Relaxed structures: Pm-3m FeNi3(111) on P63/mmc Ti(0001)

1 cell of FeNi3(111) on 3 of Ti(0001), with [1-10] along [1-100]; the film is strained by +2.4% and +2.4% in the plane and −2.6% along its normal. The learned potential PET-MAD placed the film on the substrate, for up to three pairs of terminations. DFT then relaxed up to 6 Å on each side of the interface, with the rest of the substrate held and the rest of the film rigid, and the same atoms of each slab alone.

The interface (6 Fe, 18 Ni and 15 Ti atoms), relaxed in r2SCAN+rVV10:
39
Lattice="0 5.0749 0 -4.395 -2.5375 0 0 0 34.56" pbc="T T F"
Ti -2.939 -1.69 6.716
Ti -1.474 0.847 6.716
Ti -0.009 3.385 6.716
Ti -2.93 1.691 8.887
Ti 0 1.691 8.887
Ti -1.465 4.228 8.887
Ti -2.93 -1.692 11.246
Ti -1.465 0.846 11.246
Ti 0 3.383 11.246
Ti -2.926 1.689 13.533
Ti -4.384 -0.847 13.592
Ti -1.456 4.221 13.573
Ti -4.358 0.876 15.818
Ti -1.502 0.852 15.815
Ti -2.908 3.337 15.818
Ni -2.926 -0.744 17.958
Ni -0.615 0.361 17.953
Fe -2.91 1.68 18.043
Ni -0.811 2.893 17.959
Fe -1.45 4.224 19.947
Ni -3.68 0.427 20.003
Ni -1.439 1.651 20.003
Ni -3.622 2.977 20.002
Fe -4.378 -0.853 21.988
Ni -2.186 0.412 21.979
Ni -4.381 1.692 21.979
Ni -2.174 2.953 21.979
Ni -2.913 -0.852 23.976
Ni -0.716 0.417 23.976
Fe -2.913 1.686 23.976
Ni -0.716 2.954 23.976
Ni -3.646 0.417 25.946
Ni -1.448 1.686 25.946
Ni -3.646 2.954 25.946
Fe -1.448 4.223 25.946
Fe -4.378 -0.852 27.916
Ni -2.181 0.417 27.916
Ni -4.378 1.686 27.916
Ni -2.181 2.954 27.916

The strained slab of Pm-3m FeNi3(111) alone (6 Fe and 18 Ni atoms), relaxed in r2SCAN+rVV10:
24
Lattice="0 5.0749 0 -4.395 -2.5375 0 0 0 23.04" pbc="T T F"
Ni -2.897 -0.848 6.575
Ni -0.716 0.41 6.574
Fe -2.908 1.69 6.558
Ni -0.716 2.967 6.575
Ni -3.64 0.422 8.528
Ni -1.445 1.689 8.527
Ni -3.64 2.956 8.527
Fe -1.443 4.226 8.49
Fe -4.377 -0.856 10.516
Ni -2.179 0.412 10.514
Ni -4.378 1.681 10.514
Ni -2.179 2.951 10.514
Ni -2.911 -0.853 12.505
Ni -0.713 0.416 12.505
Fe -2.911 1.684 12.505
Ni -0.713 2.953 12.505
Ni -3.643 0.416 14.475
Ni -1.446 1.684 14.475
Ni -3.643 2.953 14.475
Fe -1.446 4.222 14.475
Fe -4.376 -0.853 16.445
Ni -2.178 0.416 16.445
Ni -4.376 1.684 16.445
Ni -2.178 2.953 16.445
